Relaxed structures from a DFT study of a Si dangling bond (backed by two N and one O) near the interface of Si2N2O on Si(001)

They can include metastable forms and reference structures, such as a clean host or a free molecule. Learned potentials proposed many of the starting structures, and made any amorphous part.

A reaction's end (FH8N50O25Si161, net moment 1 μB), relaxed in r2SCAN:
245
Lattice="11.5491 0 0 0 11.5491 0 -0.0578 0.2343 28.0609" pbc="T T T"
O 7.352 7.454 0.097
N 11.324 0.216 0.173
N 3.5 3.324 0.363
Si 9.489 3.901 0.721
Si 6.533 11.472 0.678
Si 1.379 0.324 0.897
Si 5.099 3.688 0.93
Si 5.891 7.619 0.861
Si 1.365 7.763 0.907
Si 9.698 0.087 0.989
Si 10.476 7.798 0.989
Si 2.075 4.013 1.147
Si 1.898 9.8 2.042
Si 5.813 1.799 2.111
Si 9.62 5.863 2.078
Si 5.962 9.631 2.099
Si 5.581 5.703 2.187
Si 9.523 2.054 2.252
Si 9.756 9.664 2.253
Si 1.669 2.077 2.416
Si 1.921 5.975 2.365
Si 7.642 5.81 3.445
Si 3.898 9.75 3.379
Si 3.805 1.911 3.488
Si 7.623 1.983 3.594
Si 11.471 5.771 3.598
Si 7.785 9.611 3.571
Si 0.092 9.742 3.617
Si 11.357 2.038 3.744
Si 3.824 5.925 3.692
Si 3.831 3.878 4.869
Si 7.67 3.935 4.896
Si 7.681 7.699 4.914
Si 11.532 7.761 4.918
Si 3.865 7.892 4.917
Si 3.828 11.588 4.886
Si 7.697 11.576 4.912
Si 11.509 0.071 5.013
Si 11.474 3.944 5.048
Si 5.742 3.937 6.249
Si 1.924 0.069 6.295
Si 5.756 0.059 6.257
Si 1.926 3.894 6.27
Si 9.54 3.936 6.337
Si 9.603 7.747 6.298
Si 1.923 7.784 6.273
Si 5.768 7.801 6.301
Si 9.577 11.593 6.336
Si 1.921 1.997 7.65
Si 5.761 2.01 7.608
Si 1.938 5.827 7.612
Si 5.734 5.841 7.638
Si 9.579 1.996 7.665
Si 9.586 5.84 7.691
Si 1.897 9.698 7.656
Si 5.761 9.723 7.665
Si 9.575 9.674 7.686
Si 3.846 2.027 8.991
Si 7.656 2.009 9.013
Si 11.529 2.003 8.995
Si 0.01 5.803 8.983
Si 3.822 5.821 9.014
Si 7.649 5.836 9.029
Si 3.828 9.717 9.021
Si 11.529 9.692 9.021
Si 7.657 9.722 9.056
Si 0.004 7.724 10.324
Si 3.825 7.758 10.334
Si -0.018 0.097 10.362
Si 3.836 0.132 10.363
Si 7.66 0.122 10.407
Si -0.005 3.902 10.398
Si 3.817 3.908 10.415
Si 7.661 3.905 10.413
Si 7.644 7.767 10.361
Si 9.614 7.734 11.639
Si 9.615 0.112 11.727
Si 1.913 0.171 11.72
Si 5.72 7.731 11.711
Si 1.917 7.764 11.697
Si 5.727 0.136 11.77
Si 1.895 3.904 11.815
Si 5.733 3.888 11.791
Si 9.612 3.899 11.763
Si 9.627 9.663 12.948
Si 5.695 9.687 12.985
Si 1.907 9.751 12.952
Si 5.747 5.821 13.118
Si 1.922 5.876 13.118
Si 9.575 5.865 13.061
Si 9.657 1.989 13.178
Si 1.89 2.003 13.26
Si 5.721 2.018 13.254
Si 7.667 9.558 14.203
Si 3.773 9.709 14.338
Si 0.003 9.837 14.278
Si 11.493 5.998 14.392
Si 7.734 1.952 14.526
Si 3.852 5.808 14.513
Si 7.677 5.787 14.471
Si 3.79 1.992 14.707
Si -0.031 2.05 14.69
Si 7.66 11.385 15.593
Si 3.778 7.815 15.718
Si 7.596 7.765 15.726
Si -0.018 8.008 15.663
Si 7.821 3.9 15.907
Si 0 4.197 15.855
Si 3.797 11.451 15.913
Si 11.439 11.508 15.939
Si 3.809 4.005 16.087
Si 9.555 8.246 16.89
Si 5.848 10.703 16.896
Si 1.857 7.876 17.079
Si 5.651 8.187 17.06
Si 5.897 3.675 17.229
Si 9.368 11.145 17.166
Si 9.735 4.439 17.326
Si 1.804 4.648 17.326
Si 1.824 11.116 17.259
O 9.29 1.028 18.014
N 1.708 6.307 18.022
N 1.903 9.456 17.982
N 9.106 9.614 18.04
N 6.088 2.204 18.274
H 10.062 3.377 18.304
Si 9.768 6.612 18.445
O 5.311 7.277 18.428
O 1.488 3.518 18.498
N 1.927 0.671 18.607
N 6.302 4.703 18.624
Si 6.158 0.503 18.729
N 8.251 7.186 19.056
Si 1.719 2.215 19.423
Si 5.495 5.988 19.42
Si 8.844 1.473 19.498
Si 6.637 3.282 19.515
Si 8.299 8.87 19.462
N 11.051 7.106 19.58
N 4.858 11.224 19.606
Si 3.316 0.355 19.711
Si 1.122 6.573 19.667
Si 1.661 9.464 19.688
N 7.5 0.48 19.882
H 7.93 6.694 19.885
O 6.811 9.396 19.925
N 3.363 2.063 19.973
N 8.229 3.027 19.999
N 4.093 5.149 19.993
O 0.092 9.685 20.057
N 2.117 7.918 20.337
O 10.112 1.182 20.464
N 2.53 10.638 20.606
Si 4.108 3.429 20.662
Si 10.847 8.415 20.707
Si 5.505 10.008 20.745
N 1.315 5.329 20.787
O 6.268 6.471 20.822
N 0.788 2.508 20.944
O 5.7 3.14 20.853
N 9.232 8.817 20.92
Si 2.984 5.488 21.24
F 9.284 5.849 21.315
N 4.732 8.585 21.437
H 9.876 5.127 21.461
Si 7.491 0.313 21.595
Si 10.837 2.069 21.61
Si 8.357 3.257 21.738
O 10.006 3.499 21.822
Si 1.339 3.913 21.792
Si 3.079 8.132 21.809
N 3.048 3.893 21.876
N 6.022 11.122 21.992
Si 5.916 7.439 22.104
O -0.038 8.163 22.175
Si 2.417 10.783 22.278
N 8.715 10.965 22.344
N 8.024 1.738 22.513
N 3.045 6.586 22.523
Si 8.69 9.278 22.474
N 7.18 8.453 22.747
O 3.607 11.73 22.731
O 1.067 11.429 22.837
N 2.582 9.262 22.982
Si 5.13 0.318 23.222
N 10.742 1.423 23.227
Si 9.133 0.694 23.425
N 5.165 2.031 23.385
H 6.042 2.532 23.434
N 0.801 4.263 23.444
N 5.377 6.372 23.459
H 6.805 8.785 23.637
Si 11.097 8.056 23.741
Si 0.808 1.081 23.897
O 7.939 5.995 23.854
N 9.738 9.114 23.911
N 2.194 2.12 23.962
Si 3.771 5.97 23.991
N 10.53 6.485 23.958
Si 3.872 2.6 24.306
N 3.491 4.309 24.443
Si 11.32 5.096 24.45
Si 6.519 5.935 24.603
Si 2.189 9.355 24.639
Si 1.888 3.671 24.674
Si 9.2 5.913 24.819
N 0.88 8.204 24.839
N 5.402 11.345 24.817
H 1.769 10.689 24.949
N 8.517 11.544 24.916
N 9.879 4.331 25.024
H 5.215 10.397 25.117
O 6.523 4.439 25.23
Si 9.208 10.013 25.283
N 3.209 6.779 25.413
O 0.561 0.707 25.458
O 3.454 9.295 25.729
O 6.433 7.088 25.763
N 0.67 5.53 25.894
Si 1.512 6.981 25.88
N 4.122 2.065 25.973
Si 5.409 0.957 26.076
O 8.078 9.166 26.107
N 6.856 1.935 26.15
O 8.907 6.657 26.236
N 9.786 1.72 26.33
N 1.627 3.233 26.341
O 10.415 10.471 26.285
Si 8.25 0.961 26.377
Si 10.973 0.461 26.549
Si 9.758 3.414 26.452
Si 6.867 3.603 26.603
Si 7.694 7.679 26.598
Si 3.552 7.945 26.647
Si 2.937 2.425 27.149
Si 0.792 4.41 27.269
N 8.364 3.867 27.365
N 1.991 7.677 27.392
O 5.438 11.64 27.465
O 5.782 4.222 27.589
H 10.014 8.171 27.637
N 10.784 3.965 27.703
O 4.72 8.027 27.725
O 2.402 1.004 27.792
N 8.135 0.27 28.011

A reaction's end (FH8N50O25Si161, net moment 1 μB), relaxed in r2SCAN:
245
Lattice="11.5491 0 0 0 11.5491 0 -0.0578 0.2343 28.0609" pbc="T T T"
O 7.358 7.495 0.142
N 11.334 0.217 0.18
N 3.505 3.33 0.36
Si 9.496 3.922 0.737
Si 6.529 11.482 0.679
Si 1.39 0.33 0.9
Si 5.105 3.704 0.916
Si 5.884 7.64 0.884
Si 1.369 7.769 0.913
Si 9.702 0.098 0.998
Si 10.483 7.816 1.003
Si 2.081 4.022 1.143
Si 1.902 9.807 2.047
Si 5.816 1.814 2.102
Si 9.622 5.881 2.088
Si 5.955 9.65 2.112
Si 5.582 5.711 2.189
Si 9.532 2.066 2.256
Si 9.759 9.678 2.265
Si 1.675 2.086 2.414
Si 1.924 5.98 2.368
Si 7.641 5.817 3.449
Si 3.896 9.759 3.389
Si 3.811 1.92 3.484
Si 7.625 1.989 3.589
Si 11.475 5.777 3.602
Si 7.784 9.62 3.576
Si 0.097 9.75 3.624
Si 11.364 2.043 3.746
Si 3.826 5.928 3.695
Si 3.829 0.05 4.888
Si 3.833 3.88 4.871
Si 7.67 3.938 4.895
Si 7.68 7.705 4.916
Si 11.535 7.766 4.921
Si 3.866 7.896 4.919
Si 7.698 11.584 4.912
Si 11.514 0.078 5.017
Si 11.477 3.948 5.05
Si 5.743 3.937 6.249
Si 1.927 0.074 6.298
Si 5.757 0.062 6.257
Si 1.928 3.894 6.271
Si 9.54 3.935 6.335
Si 9.603 7.749 6.298
Si 1.925 7.785 6.275
Si 5.767 7.802 6.303
Si 9.578 11.597 6.335
Si 5.761 2.01 7.609
Si 1.939 5.825 7.611
Si 5.734 5.84 7.637
Si 1.922 1.998 7.653
Si 9.579 1.996 7.665
Si 9.585 5.839 7.688
Si 1.899 9.7 7.656
Si 5.761 9.725 7.664
Si 9.575 9.676 7.683
Si 3.847 2.022 8.994
Si 7.656 2.006 9.014
Si 11.528 2 8.994
Si 0.009 5.798 8.978
Si 3.822 5.815 9.012
Si 7.649 5.832 9.026
Si 3.829 9.715 9.02
Si 11.528 9.69 9.017
Si 7.657 9.721 9.053
Si 0.003 7.72 10.315
Si 3.824 7.752 10.327
Si -0.02 0.093 10.36
Si 3.836 0.126 10.365
Si 7.658 0.118 10.407
Si -0.007 3.898 10.395
Si 3.817 3.903 10.416
Si 7.66 3.901 10.412
Si 7.642 7.763 10.355
Si 9.613 7.726 11.629
Si 9.613 0.104 11.725
Si 1.91 0.163 11.719
Si 5.718 7.721 11.704
Si 1.915 7.756 11.686
Si 5.726 0.126 11.772
Si 1.892 3.896 11.811
Si 5.733 3.879 11.79
Si 9.612 3.892 11.76
Si 1.902 9.738 12.945
Si 9.623 9.651 12.94
Si 5.692 9.671 12.981
Si 5.747 5.813 13.113
Si 1.919 5.871 13.107
Si 9.574 5.859 13.052
Si 9.656 1.98 13.175
Si 1.886 1.995 13.257
Si 5.719 2.009 13.254
Si 7.666 9.532 14.195
Si 3.767 9.694 14.33
Si -0.002 9.818 14.271
Si 11.491 5.992 14.382
Si 7.734 1.936 14.524
Si 3.847 5.801 14.501
Si 7.679 5.772 14.465
Si 3.785 1.985 14.703
Si 11.515 2.039 14.689
Si 7.655 11.359 15.578
Si 7.597 7.743 15.729
Si 3.769 7.801 15.712
Si -0.026 7.994 15.665
Si -0.002 4.194 15.843
Si 7.825 3.886 15.901
Si 3.791 11.439 15.899
Si 11.438 11.487 15.928
Si 3.8 4.005 16.077
Si 9.553 8.213 16.91
Si 5.84 10.682 16.875
Si 5.644 8.171 17.05
Si 1.85 7.866 17.08
Si 9.364 11.106 17.144
Si 5.89 3.673 17.207
Si 1.823 11.101 17.248
Si 9.74 4.421 17.324
Si 1.794 4.652 17.32
O 9.29 1.008 17.96
N 1.681 6.308 18.032
N 1.904 9.444 17.978
N 9.099 9.588 18.046
N 6.079 2.186 18.232
H 10.098 3.346 18.275
O 5.309 7.262 18.416
O 1.488 3.511 18.479
Si 9.767 6.583 18.476
N 1.926 0.66 18.59
N 6.296 4.692 18.613
Si 6.15 0.486 18.698
N 8.263 7.159 19.11
Si 8.847 1.441 19.443
Si 1.729 2.207 19.398
Si 5.494 5.98 19.419
Si 6.628 3.254 19.477
Si 8.296 8.859 19.481
N 4.852 11.21 19.582
Si 3.314 0.345 19.696
Si 1.112 6.56 19.69
N 11.017 7.053 19.656
Si 1.658 9.455 19.683
N 7.505 0.454 19.838
N 3.368 2.053 19.946
N 8.241 3.007 19.91
H 7.915 6.681 19.938
O 6.804 9.383 19.92
N 4.104 5.132 19.996
O 0.081 9.663 20.029
N 2.106 7.912 20.344
O 10.124 1.159 20.403
N 2.52 10.634 20.599
Si 4.113 3.408 20.652
Si 10.841 8.418 20.727
Si 5.501 10.012 20.736
O 5.702 3.091 20.814
N 1.337 5.314 20.789
O 6.245 6.501 20.818
N 0.812 2.489 20.916
N 9.227 8.835 20.946
Si 3 5.469 21.248
N 4.721 8.6 21.436
Si 10.856 2.047 21.547
Si 7.491 0.326 21.56
Si 8.447 3.224 21.603
O 10.038 3.469 21.763
Si 1.34 3.897 21.783
Si 3.077 8.13 21.811
N 3.056 3.87 21.874
N 6.016 11.145 21.963
F 7.671 4.506 22.062
Si 5.912 7.465 22.109
O -0.03 8.2 22.192
Si 2.426 10.778 22.273
N 7.981 1.788 22.405
N 8.699 11.021 22.38
N 3.063 6.58 22.521
Si 8.684 9.333 22.494
O 3.61 0.189 22.714
N 7.165 8.504 22.737
O 1.078 11.421 22.842
N 2.591 9.262 22.99
Si 5.134 0.335 23.204
N 10.777 1.388 23.16
N 5.168 2.046 23.379
H 6.035 2.565 23.356
N 0.794 4.249 23.436
Si 9.072 0.812 23.465
N 5.393 6.411 23.485
H 6.785 8.826 23.629
Si 11.097 8.088 23.756
Si 0.83 1.086 23.888
O 7.964 6.163 23.937
N 9.732 9.137 23.923
N 2.206 2.127 23.965
Si 3.785 5.984 24
N 10.54 6.51 23.966
H 9.25 2.27 24.283
Si 3.88 2.616 24.303
N 3.494 4.323 24.444
Si 11.32 5.106 24.429
Si 6.535 5.987 24.638
Si 2.198 9.371 24.648
Si 1.888 3.682 24.675
N 5.402 11.366 24.803
Si 9.224 5.971 24.875
N 0.882 8.229 24.853
N 8.489 11.554 24.942
N 9.878 4.368 25.046
H 1.789 10.711 24.951
H 5.238 10.414 25.103
O 6.576 4.471 25.22
Si 9.196 10.034 25.293
O 0.538 0.731 25.444
N 3.215 6.797 25.415
O 3.457 9.31 25.745
O 6.426 7.091 25.84
N 0.688 5.531 25.873
Si 1.517 6.992 25.878
N 4.127 2.077 25.97
Si 5.416 0.972 26.069
O 8.079 9.174 26.124
N 6.859 1.957 26.164
N 1.629 3.236 26.341
O 8.934 6.682 26.31
O 10.411 10.487 26.291
Si 8.245 0.974 26.395
N 9.788 1.737 26.383
Si 9.76 3.44 26.475
Si 10.976 0.469 26.558
Si 6.877 3.629 26.602
Si 7.702 7.698 26.644
Si 3.554 7.957 26.659
Si 2.942 2.431 27.147
Si 0.801 4.423 27.264
N 8.366 3.889 27.385
N 1.991 7.678 27.397
O 5.449 11.645 27.453
O 5.775 4.25 27.57
N 10.79 3.998 27.714
O 4.711 8.045 27.749
H 10.024 8.211 27.655
O 2.408 1.009 27.789
N 8.135 0.28 28.028

A reaction's end (FH8N50O25Si161, net moment 1 μB), relaxed in r2SCAN:
245
Lattice="11.5491 0 0 0 11.5491 0 -0.0578 0.2343 28.0609" pbc="T T T"
O 7.376 7.521 0.142
N 11.329 0.251 0.167
N 3.501 3.345 0.367
Si 9.501 3.92 0.722
Si 6.54 11.504 0.669
Si 1.385 0.352 0.89
Si 5.892 7.646 0.875
Si 1.359 7.784 0.926
Si 9.703 0.114 0.98
Si 5.095 3.703 0.95
Si 10.477 7.82 1.007
Si 2.072 4.037 1.14
Si 1.897 9.827 2.044
Si 5.813 1.813 2.121
Si 9.626 5.876 2.085
Si 5.958 9.662 2.099
Si 5.587 5.721 2.196
Si 9.527 2.072 2.253
Si 9.755 9.691 2.253
Si 1.672 2.099 2.413
Si 1.923 5.99 2.372
Si 3.897 9.769 3.381
Si 3.804 1.921 3.492
Si 7.647 5.818 3.451
Si 7.628 1.994 3.596
Si 11.475 5.781 3.604
Si 7.783 9.628 3.569
Si 0.091 9.759 3.619
Si 11.361 2.047 3.744
Si 3.827 5.937 3.697
Si 3.826 0.051 4.891
Si 3.834 3.886 4.872
Si 7.674 3.941 4.901
Si 7.684 7.711 4.912
Si 11.534 7.773 4.918
Si 3.866 7.905 4.918
Si 7.699 11.586 4.914
Si 11.512 0.082 5.017
Si 11.477 3.951 5.052
Si 1.925 0.074 6.3
Si 5.757 0.064 6.258
Si 1.929 3.895 6.273
Si 5.744 3.938 6.251
Si 9.544 3.936 6.341
Si 1.925 7.789 6.274
Si 5.77 7.805 6.299
Si 9.605 7.753 6.298
Si 9.578 11.597 6.339
Si 5.762 2.01 7.612
Si 1.941 5.828 7.611
Si 5.737 5.842 7.636
Si 1.924 1.998 7.655
Si 9.582 1.995 7.671
Si 9.588 5.841 7.69
Si 1.9 9.7 7.659
Si 5.764 9.726 7.664
Si 9.578 9.677 7.687
Si -0.017 1.996 9
Si 3.849 2.019 8.997
Si 7.657 2.003 9.017
Si 0.013 5.797 8.981
Si 3.825 5.814 9.013
Si 7.651 5.831 9.026
Si -0.017 9.689 9.022
Si 3.832 9.713 9.021
Si 7.659 9.719 9.055
Si 0.009 7.718 10.319
Si 3.83 7.75 10.329
Si -0.014 0.088 10.368
Si 3.84 0.121 10.37
Si 7.662 0.114 10.41
Si -0.002 3.896 10.399
Si 3.821 3.901 10.417
Si 7.663 3.899 10.413
Si 7.645 7.76 10.356
Si 9.616 7.722 11.628
Si 9.616 0.098 11.729
Si 1.917 0.153 11.729
Si 5.723 7.717 11.708
Si 1.923 7.75 11.69
Si 5.73 0.119 11.777
Si 1.898 3.891 11.816
Si 5.737 3.874 11.793
Si 9.614 3.886 11.761
Si 9.626 9.643 12.944
Si 9.58 5.856 13.05
Si 1.913 9.726 12.957
Si 5.699 9.664 12.989
Si 5.751 5.807 13.116
Si 1.928 5.866 13.112
Si 9.658 1.974 13.178
Si 1.894 1.988 13.264
Si 5.725 2.003 13.258
Si 7.672 9.527 14.207
Si 3.78 9.679 14.346
Si 0.002 9.804 14.273
Si 11.497 5.982 14.379
Si 7.738 1.929 14.531
Si 3.855 5.791 14.51
Si 7.686 5.771 14.461
Si -0.031 2.028 14.689
Si 3.795 1.975 14.711
Si 7.663 11.353 15.592
Si 7.601 7.733 15.738
Si 3.786 7.784 15.735
Si -0.022 7.978 15.667
Si 0.002 4.184 15.839
Si 7.835 3.889 15.894
Si 3.801 11.428 15.909
Si 11.44 11.472 15.925
Si 3.808 3.995 16.087
Si 9.558 8.193 16.917
Si 5.85 10.669 16.89
Si 1.855 7.85 17.08
Si 5.659 8.157 17.084
Si 5.91 3.677 17.206
Si 1.823 11.086 17.243
Si 9.375 11.091 17.156
Si 9.747 4.407 17.322
Si 1.794 4.633 17.321
O 9.321 0.98 17.986
N 1.687 6.29 18.031
N 1.907 9.431 17.971
N 9.104 9.568 18.052
N 6.126 2.177 18.192
H 10.103 3.321 18.258
O 1.473 3.49 18.476
Si 9.766 6.562 18.485
O 5.35 7.264 18.48
N 1.913 0.637 18.589
N 6.327 4.68 18.632
Si 6.167 0.49 18.698
N 8.259 7.136 19.132
Si 1.715 2.186 19.398
Si 5.521 5.956 19.443
Si 8.878 1.437 19.465
Si 6.669 3.218 19.461
Si 8.305 8.844 19.487
N 4.862 11.218 19.586
Si 3.311 0.33 19.687
Si 1.12 6.542 19.687
N 11.022 7.031 19.659
Si 1.657 9.447 19.675
N 7.51 0.476 19.853
N 3.358 2.035 19.922
N 8.276 3.005 19.919
O 6.822 9.383 19.937
N 4.135 5.107 20.007
H 7.963 6.673 19.987
O 0.079 9.647 20.016
N 2.108 7.903 20.332
O 10.147 1.142 20.428
Si 4.118 3.369 20.638
N 2.522 10.621 20.597
O 5.694 2.982 20.744
Si 10.851 8.399 20.724
Si 5.518 10.034 20.738
N 1.358 5.293 20.778
N 0.83 2.46 20.93
O 6.245 6.418 20.943
N 9.235 8.801 20.948
Si 3.016 5.443 21.248
N 4.725 8.615 21.416
Si 7.5 0.365 21.576
Si 10.868 2.042 21.573
Si 8.483 3.309 21.64
O 10.107 3.497 21.727
Si 1.347 3.88 21.782
Si 3.074 8.125 21.796
N 3.068 3.844 21.864
H 6.34 5.085 21.969
N 6.035 11.159 21.974
Si 5.888 7.534 22.166
O -0.015 8.204 22.189
Si 2.42 10.77 22.273
N 8.724 11.012 22.326
N 8.065 1.806 22.456
N 3.078 6.572 22.502
Si 8.696 9.331 22.482
F 6.278 4.42 22.651
O 3.617 11.706 22.722
N 7.174 8.535 22.76
O 1.08 11.432 22.838
N 2.584 9.247 22.982
Si 5.135 0.318 23.222
N 10.764 1.434 23.208
H 6.023 2.556 23.301
Si 9.143 0.747 23.402
N 5.173 2.02 23.39
N 0.81 4.273 23.433
N 5.348 6.596 23.58
Si 11.095 8.088 23.748
H 6.834 8.836 23.675
Si 0.827 1.098 23.887
O 7.927 6.121 23.892
N 10.522 6.513 23.931
N 9.739 9.152 23.912
N 2.212 2.139 23.954
Si 3.769 6.02 24.014
Si 3.891 2.629 24.291
N 3.509 4.341 24.423
Si 11.309 5.113 24.418
Si 2.194 9.365 24.642
Si 1.903 3.694 24.659
Si 6.512 6.037 24.66
Si 9.201 5.967 24.831
N 5.407 11.357 24.822
N 0.868 8.237 24.854
H 1.795 10.71 24.933
N 8.522 11.59 24.897
N 9.859 4.37 25.01
H 5.207 10.418 25.143
O 6.53 4.543 25.285
Si 9.217 10.063 25.28
N 3.175 6.793 25.434
O 0.578 0.741 25.453
O 3.451 9.304 25.741
O 6.454 7.155 25.848
N 0.642 5.557 25.88
Si 1.485 7.005 25.894
N 4.132 2.099 25.964
Si 5.422 0.995 26.06
N 6.865 1.983 26.135
O 8.108 9.218 26.131
N 9.795 1.759 26.316
N 1.645 3.272 26.329
O 8.94 6.707 26.26
O 10.428 10.518 26.274
Si 8.257 1.005 26.362
Si 9.757 3.453 26.443
Si 10.985 0.505 26.54
Si 6.872 3.649 26.613
Si 7.735 7.737 26.646
Si 3.536 7.958 26.667
Si 2.947 2.454 27.141
Si 0.794 4.439 27.254
N 8.372 3.899 27.372
N 1.97 7.698 27.407
O 5.448 11.684 27.456
O 5.79 4.232 27.62
N 10.79 3.989 27.695
O 4.703 8.03 27.749
H 10.03 8.203 27.653
O 2.405 1.035 27.783
N 8.142 0.308 27.999

A reaction's end (FH8N50O25Si161, net moment 1 μB), relaxed in r2SCAN:
245
Lattice="11.5491 0 0 0 11.5491 0 -0.0578 0.2343 28.0609" pbc="T T T"
O 7.368 7.49 0.134
N 11.329 0.224 0.17
N 3.51 3.323 0.358
Si 9.501 3.9 0.728
Si 6.546 11.479 0.679
Si 1.386 0.322 0.902
Si 5.113 3.693 0.916
Si 5.901 7.633 0.897
Si 1.371 7.758 0.919
Si 9.703 0.09 0.991
Si 10.485 7.804 1.005
Si 2.087 4.011 1.151
Si 1.898 9.8 2.048
Si 5.819 1.807 2.107
Si 9.623 5.863 2.083
Si 5.961 9.65 2.114
Si 5.59 5.699 2.192
Si 9.526 2.054 2.257
Si 9.755 9.669 2.263
Si 1.674 2.077 2.419
Si 1.923 5.97 2.374
Si 3.895 9.758 3.388
Si 3.809 1.916 3.491
Si 7.643 5.807 3.454
Si 7.623 1.986 3.598
Si 11.47 5.772 3.603
Si 7.784 9.62 3.583
Si 0.09 9.746 3.625
Si 11.359 2.037 3.747
Si 3.828 5.922 3.697
Si 3.821 0.045 4.896
Si 3.824 3.877 4.882
Si 7.658 3.931 4.911
Si 7.671 7.701 4.921
Si 11.524 7.763 4.925
Si 3.86 7.893 4.922
Si 7.688 11.581 4.925
Si 11.503 0.074 5.022
Si 11.464 3.944 5.055
Si 1.915 0.075 6.306
Si 5.744 0.06 6.272
Si 1.914 3.897 6.279
Si 5.728 3.929 6.271
Si 9.53 3.933 6.347
Si 1.914 7.786 6.277
Si 5.757 7.801 6.311
Si 9.592 7.75 6.304
Si 9.568 11.597 6.346
Si 5.732 2 7.637
Si 1.919 5.832 7.617
Si 5.715 5.843 7.646
Si 1.899 2.001 7.661
Si 9.563 1.995 7.68
Si 9.569 5.842 7.694
Si 1.883 9.699 7.661
Si 5.741 9.722 7.676
Si 9.56 9.675 7.69
Si 3.807 2.016 9.024
Si 7.638 2.005 9.031
Si 11.511 2.006 9.012
Si -0.01 5.809 8.989
Si 3.798 5.823 9.023
Si 7.631 5.835 9.033
Si 3.806 9.714 9.036
Si 11.512 9.693 9.029
Si 7.641 9.721 9.062
Si -0.019 7.727 10.336
Si 3.778 0.112 10.402
Si 7.636 0.115 10.423
Si 11.508 0.096 10.376
Si 3.781 3.914 10.429
Si 7.638 3.909 10.422
Si 11.521 3.911 10.407
Si 3.793 7.756 10.351
Si 7.622 7.765 10.368
Si 9.589 7.73 11.649
Si 9.596 0.111 11.739
Si 5.696 7.731 11.713
Si 1.885 7.756 11.718
Si 1.851 0.13 11.78
Si 5.69 0.148 11.767
Si 1.862 3.909 11.829
Si 5.703 3.897 11.788
Si 9.589 3.903 11.768
Si 1.8 9.696 13.039
Si 5.63 9.697 12.97
Si 9.595 9.657 12.959
Si 5.716 5.824 13.122
Si 1.883 5.877 13.145
Si 9.553 5.865 13.074
Si 5.692 2.034 13.249
Si 9.643 1.995 13.18
Si 1.87 2.005 13.267
Si 7.613 9.624 14.163
Si 3.723 9.709 14.349
Si 11.452 5.985 14.437
Si 11.429 9.719 14.425
Si 7.71 1.992 14.515
Si 3.825 5.806 14.526
Si 7.653 5.797 14.479
Si 3.772 2.005 14.717
Si 11.506 2.043 14.696
Si 7.438 7.822 15.644
Si 7.625 11.434 15.573
Si 3.675 7.814 15.716
Si 7.841 3.92 15.923
Si 0.033 4.174 15.866
Si 11.317 7.875 15.89
Si 3.768 11.465 15.908
Si 11.439 11.514 15.945
Si 3.823 4.011 16.105
Si 5.819 10.731 16.88
Si 5.542 8.23 17.034
Si 9.223 8.288 17.039
Si 1.781 7.859 17.109
Si 9.37 11.257 17.104
Si 5.924 3.679 17.232
Si 9.789 4.41 17.346
Si 1.831 4.643 17.34
Si 1.817 11.108 17.268
O 9.275 1.113 17.974
N 1.894 9.445 17.994
N 9.085 9.766 18.049
N 1.734 6.295 18.064
N 6.11 2.207 18.28
H 10.106 3.29 18.259
H 7.709 6.929 18.322
O 5.439 7.258 18.411
O 1.509 3.512 18.512
N 1.937 0.656 18.621
N 6.373 4.716 18.641
N 8.584 7.398 18.563
Si 6.168 0.502 18.724
Si 9.726 6.113 19.126
Si 1.744 2.204 19.425
Si 5.539 5.981 19.447
Si 8.868 1.46 19.485
Si 6.665 3.271 19.521
Si 8.36 9 19.46
N 4.88 11.212 19.617
Si 3.334 0.34 19.716
Si 1.176 6.554 19.702
N 11.079 7.065 19.656
Si 1.671 9.463 19.697
N 7.537 0.443 19.861
O 6.838 9.359 19.907
N 3.39 2.049 19.964
N 8.253 2.994 19.999
N 4.149 5.145 20.026
O 0.088 9.669 20.048
H 9.06 5.512 20.289
O 10.153 1.161 20.43
N 2.123 7.922 20.361
N 2.542 10.626 20.614
Si 4.139 3.399 20.673
Si 10.889 8.406 20.74
Si 5.53 9.998 20.748
O 5.724 3.099 20.843
N 1.366 5.309 20.804
O 6.368 6.527 20.781
N 0.83 2.485 20.946
N 9.231 8.709 20.91
Si 3.029 5.463 21.27
N 4.757 8.57 21.421
Si 7.53 0.296 21.581
Si 10.879 2.038 21.596
Si 8.469 3.181 21.696
O 10.057 3.461 21.809
Si 1.365 3.89 21.805
Si 3.109 8.126 21.824
N 3.082 3.866 21.887
N 6.062 11.114 21.99
Si 5.957 7.434 22.093
F 7.633 4.402 22.207
O -0.009 8.209 22.208
Si 2.456 10.774 22.29
N 8.771 10.938 22.303
N 8.063 1.719 22.495
N 3.079 6.578 22.534
Si 8.71 9.258 22.482
O 3.648 0.19 22.696
N 7.185 8.487 22.731
O 1.106 11.411 22.852
N 2.638 9.259 23.003
Si 5.164 0.325 23.216
N 10.776 1.388 23.213
Si 9.171 0.668 23.41
N 5.191 2.036 23.385
H 6.061 2.549 23.44
N 0.818 4.248 23.444
N 5.418 6.383 23.462
H 6.796 8.841 23.606
Si 11.127 8.073 23.776
Si 0.839 1.069 23.904
O 7.985 6.173 23.931
N 9.749 9.109 23.921
N 2.216 2.119 23.962
Si 3.809 5.971 24.008
N 10.563 6.5 23.965
Si 3.891 2.598 24.309
N 3.513 4.309 24.448
Si 11.333 5.092 24.437
Si 6.557 5.975 24.628
Si 1.905 3.673 24.686
Si 2.233 9.359 24.661
N 5.417 11.345 24.81
Si 9.24 5.962 24.873
N 0.913 8.218 24.859
N 8.526 11.54 24.893
N 9.883 4.357 25.027
H 1.827 10.7 24.956
H 5.23 10.398 25.112
O 6.595 4.461 25.21
Si 9.21 10.013 25.291
N 3.24 6.784 25.421
O 0.58 0.696 25.46
O 6.434 7.081 25.826
O 3.487 9.294 25.757
N 0.702 5.518 25.877
Si 1.541 6.973 25.889
N 4.134 2.059 25.972
Si 5.426 0.959 26.073
N 6.87 1.941 26.128
O 8.078 9.167 26.105
N 9.8 1.725 26.301
N 1.638 3.222 26.343
O 8.944 6.678 26.304
O 10.421 10.478 26.28
Si 8.263 0.968 26.362
Si 10.984 0.467 26.549
Si 9.769 3.421 26.45
Si 6.887 3.61 26.591
Si 7.707 7.689 26.639
Si 3.574 7.94 26.673
Si 2.95 2.418 27.155
Si 0.807 4.405 27.272
N 8.376 3.863 27.367
N 2.009 7.663 27.403
O 5.457 11.642 27.458
O 5.78 4.217 27.559
N 10.794 3.969 27.698
H 10.026 8.207 27.657
O 2.413 0.998 27.794
O 4.732 8.029 27.756
N 8.149 0.279 27.996
